Relaxed structures from a DFT study of these cases:
- Ag in place of one Rh atom in the top plane of the Rh(111) surface
- Ag in place of one Rh atom 2.2 Å below the Rh(111) surface
- Ag in place of one Rh atom 4.3 Å below the Rh(111) surface

They can include metastable forms, forms that only their symmetry keeps from distorting, and reference structures, such as a clean host or a free molecule. Many lattices were held, and may come from another functional. Learned potentials proposed many of the starting structures, and made any amorphous part.

A slab (54 Rh atoms), relaxed in rev-vdW-DF2 with the first 18 atoms held:
54
Lattice="8.0755 0 0 -4.0377 6.9936 0 0 0 24.5" pbc="T T F"
Rh 1.346 0.777 5.5
Rh 4.038 0.777 5.5
Rh 6.73 0.777 5.5
Rh 0 3.108 5.5
Rh 2.692 3.108 5.5
Rh 5.384 3.108 5.5
Rh -1.346 5.439 5.5
Rh 1.346 5.439 5.5
Rh 4.038 5.439 5.5
Rh 0 0 7.698
Rh 2.692 0 7.698
Rh 5.384 0 7.698
Rh -1.346 2.331 7.698
Rh 1.346 2.331 7.698
Rh 4.038 2.331 7.698
Rh -2.692 4.662 7.698
Rh 0 4.662 7.698
Rh 2.692 4.662 7.698
Rh 0 1.554 9.877
Rh 2.692 1.554 9.877
Rh 5.384 1.554 9.877
Rh -1.346 3.885 9.877
Rh 1.346 3.885 9.877
Rh 4.038 3.885 9.877
Rh -2.692 6.216 9.877
Rh 0 6.216 9.877
Rh 2.692 6.216 9.877
Rh 1.346 0.777 12.088
Rh 4.038 0.777 12.088
Rh 6.73 0.777 12.088
Rh 0 3.108 12.088
Rh 2.692 3.108 12.088
Rh 5.384 3.108 12.088
Rh -1.346 5.439 12.088
Rh 1.346 5.44 12.088
Rh 4.038 5.439 12.088
Rh 0.001 0 14.272
Rh 2.693 0 14.272
Rh 5.385 0 14.272
Rh -1.345 2.332 14.272
Rh 1.347 2.332 14.271
Rh 4.039 2.332 14.272
Rh -2.691 4.663 14.271
Rh 0.001 4.663 14.272
Rh 2.693 4.663 14.272
Rh 0.001 1.555 16.428
Rh 2.692 1.555 16.428
Rh 5.384 1.554 16.428
Rh -1.346 3.886 16.428
Rh 1.347 3.885 16.428
Rh 4.039 3.886 16.428
Rh -2.691 6.216 16.428
Rh 0.001 6.217 16.428
Rh 2.692 6.217 16.428

A slab (1 Ag and 53 Rh atoms), relaxed in rev-vdW-DF2 with the first 18 atoms held:
54
Lattice="8.0755 0 0 -4.0377 6.9936 0 0 0 24.5" pbc="T T F"
Rh 1.346 0.777 5.5
Rh 4.038 0.777 5.5
Rh 6.73 0.777 5.5
Rh 0 3.108 5.5
Rh 2.692 3.108 5.5
Rh 5.384 3.108 5.5
Rh -1.346 5.439 5.5
Rh 1.346 5.439 5.5
Rh 4.038 5.439 5.5
Rh 0 0 7.698
Rh 2.692 0 7.698
Rh 5.384 0 7.698
Rh -1.346 2.331 7.698
Rh 1.346 2.331 7.698
Rh 4.038 2.331 7.698
Rh -2.692 4.662 7.698
Rh 0 4.662 7.698
Rh 2.692 4.662 7.698
Rh 0.002 1.554 9.874
Rh 2.69 1.554 9.874
Rh 5.384 1.554 9.896
Rh -1.345 3.887 9.874
Rh 1.346 3.885 9.875
Rh 4.037 3.887 9.874
Rh -2.692 6.216 9.879
Rh -0.001 6.215 9.874
Rh 2.693 6.215 9.874
Rh 1.346 0.778 12.088
Rh 4.035 0.775 12.086
Rh 6.733 0.775 12.086
Rh -0.001 3.107 12.083
Rh 2.694 3.107 12.083
Rh 5.384 3.112 12.086
Rh -1.345 5.439 12.088
Rh 1.346 5.441 12.083
Rh 4.037 5.439 12.088
Rh 5.384 0.006 14.255
Rh 1.347 2.326 14.269
Rh 4.043 2.329 14.255
Rh 6.726 2.329 14.255
Rh -2.691 4.679 14.279
Rh -0.004 4.666 14.269
Rh 2.698 4.666 14.269
Rh -4.022 6.986 14.279
Rh -1.36 6.985 14.279
Rh -0.016 1.595 16.42
Rh 2.709 1.595 16.42
Rh 5.384 1.554 16.413
Rh -1.318 3.85 16.42
Rh 1.346 3.886 16.438
Rh 4.011 3.851 16.421
Rh 0.045 6.211 16.42
Rh 2.649 6.211 16.42
Ag -2.691 6.217 16.788

A slab (1 Ag and 53 Rh atoms), relaxed in rev-vdW-DF2 with the first 18 atoms held:
54
Lattice="8.0755 0 0 -4.0377 6.9936 0 0 0 24.5" pbc="T T F"
Rh 1.346 0.777 5.5
Rh 4.038 0.777 5.5
Rh 6.73 0.777 5.5
Rh 0 3.108 5.5
Rh 2.692 3.108 5.5
Rh 5.384 3.108 5.5
Rh -1.346 5.439 5.5
Rh 1.346 5.439 5.5
Rh 4.038 5.439 5.5
Rh 0 0 7.698
Rh 2.692 0 7.698
Rh 5.384 0 7.698
Rh -1.346 2.331 7.698
Rh 1.346 2.331 7.698
Rh 4.038 2.331 7.698
Rh -2.692 4.662 7.698
Rh 0 4.662 7.698
Rh 2.692 4.662 7.698
Rh 0 1.553 9.878
Rh 2.691 1.554 9.876
Rh 5.385 1.554 9.876
Rh -1.347 3.885 9.871
Rh 1.347 3.885 9.871
Rh 4.038 3.886 9.876
Rh -2.693 6.217 9.878
Rh 0 6.218 9.871
Rh 2.693 6.217 9.878
Rh 1.353 0.781 12.097
Rh 4.038 0.75 12.055
Rh 6.723 0.781 12.097
Rh 0 3.107 12.089
Rh 2.669 3.122 12.055
Rh 5.407 3.122 12.055
Rh -1.347 5.44 12.09
Rh 1.347 5.44 12.089
Rh 4.038 5.431 12.097
Rh 0 0 14.286
Rh -1.317 2.329 14.287
Rh 1.318 2.329 14.287
Ag 4.038 2.331 14.27
Rh -2.679 4.688 14.287
Rh 0 4.662 14.274
Rh 2.679 4.688 14.287
Rh -1.362 6.97 14.287
Rh 1.362 6.97 14.287
Rh -1.359 3.878 16.434
Rh 1.36 3.878 16.433
Rh 0 6.232 16.433
Rh 2.665 1.539 16.482
Rh 5.411 1.539 16.481
Rh 0 1.563 16.452
Rh 4.038 3.916 16.482
Rh -2.684 6.212 16.452
Rh 2.684 6.212 16.452

A slab (1 Ag and 53 Rh atoms), relaxed in rev-vdW-DF2 with the first 18 atoms held:
54
Lattice="8.0755 0 0 -4.0377 6.9936 0 0 0 24.5" pbc="T T F"
Rh 1.346 0.777 5.5
Rh 4.038 0.777 5.5
Rh 6.73 0.777 5.5
Rh 0 3.108 5.5
Rh 2.692 3.108 5.5
Rh 5.384 3.108 5.5
Rh -1.346 5.439 5.5
Rh 1.346 5.439 5.5
Rh 4.038 5.439 5.5
Rh 0 0 7.698
Rh 2.692 0 7.698
Rh 5.384 0 7.698
Rh -1.346 2.331 7.698
Rh 1.346 2.331 7.698
Rh 4.038 2.331 7.698
Rh -2.692 4.662 7.698
Rh 0 4.662 7.698
Rh 2.692 4.662 7.698
Rh 2.692 1.549 9.885
Rh -0.001 1.553 9.88
Rh 5.384 1.553 9.88
Rh -1.346 3.866 9.852
Rh 1.341 3.888 9.885
Rh 4.042 3.887 9.885
Rh -2.708 6.226 9.852
Rh 0.017 6.226 9.852
Rh 2.692 6.217 9.88
Rh 1.331 0.806 12.098
Rh 4.054 0.806 12.098
Rh 6.73 0.777 12.1
Rh 0.018 3.079 12.099
Rh 2.692 3.108 12.108
Rh 5.366 3.079 12.098
Ag -1.346 5.439 12.095
Rh 1.38 5.438 12.098
Rh 4.005 5.437 12.098
Rh 2.693 0.011 14.343
Rh -1.345 2.336 14.284
Rh 1.347 2.332 14.295
Rh 4.037 2.332 14.295
Rh 0.011 4.657 14.343
Rh 2.692 4.661 14.295
Rh 5.374 4.657 14.343
Rh -4.033 6.991 14.283
Rh 1.342 6.991 14.283
Rh -0.004 1.552 16.446
Rh 5.386 1.553 16.447
Rh 2.691 6.219 16.446
Rh 2.691 1.57 16.468
Rh -1.347 3.879 16.467
Rh 1.359 3.877 16.468
Rh 4.023 3.877 16.468
Rh -2.698 6.22 16.467
Rh 0.004 6.22 16.467
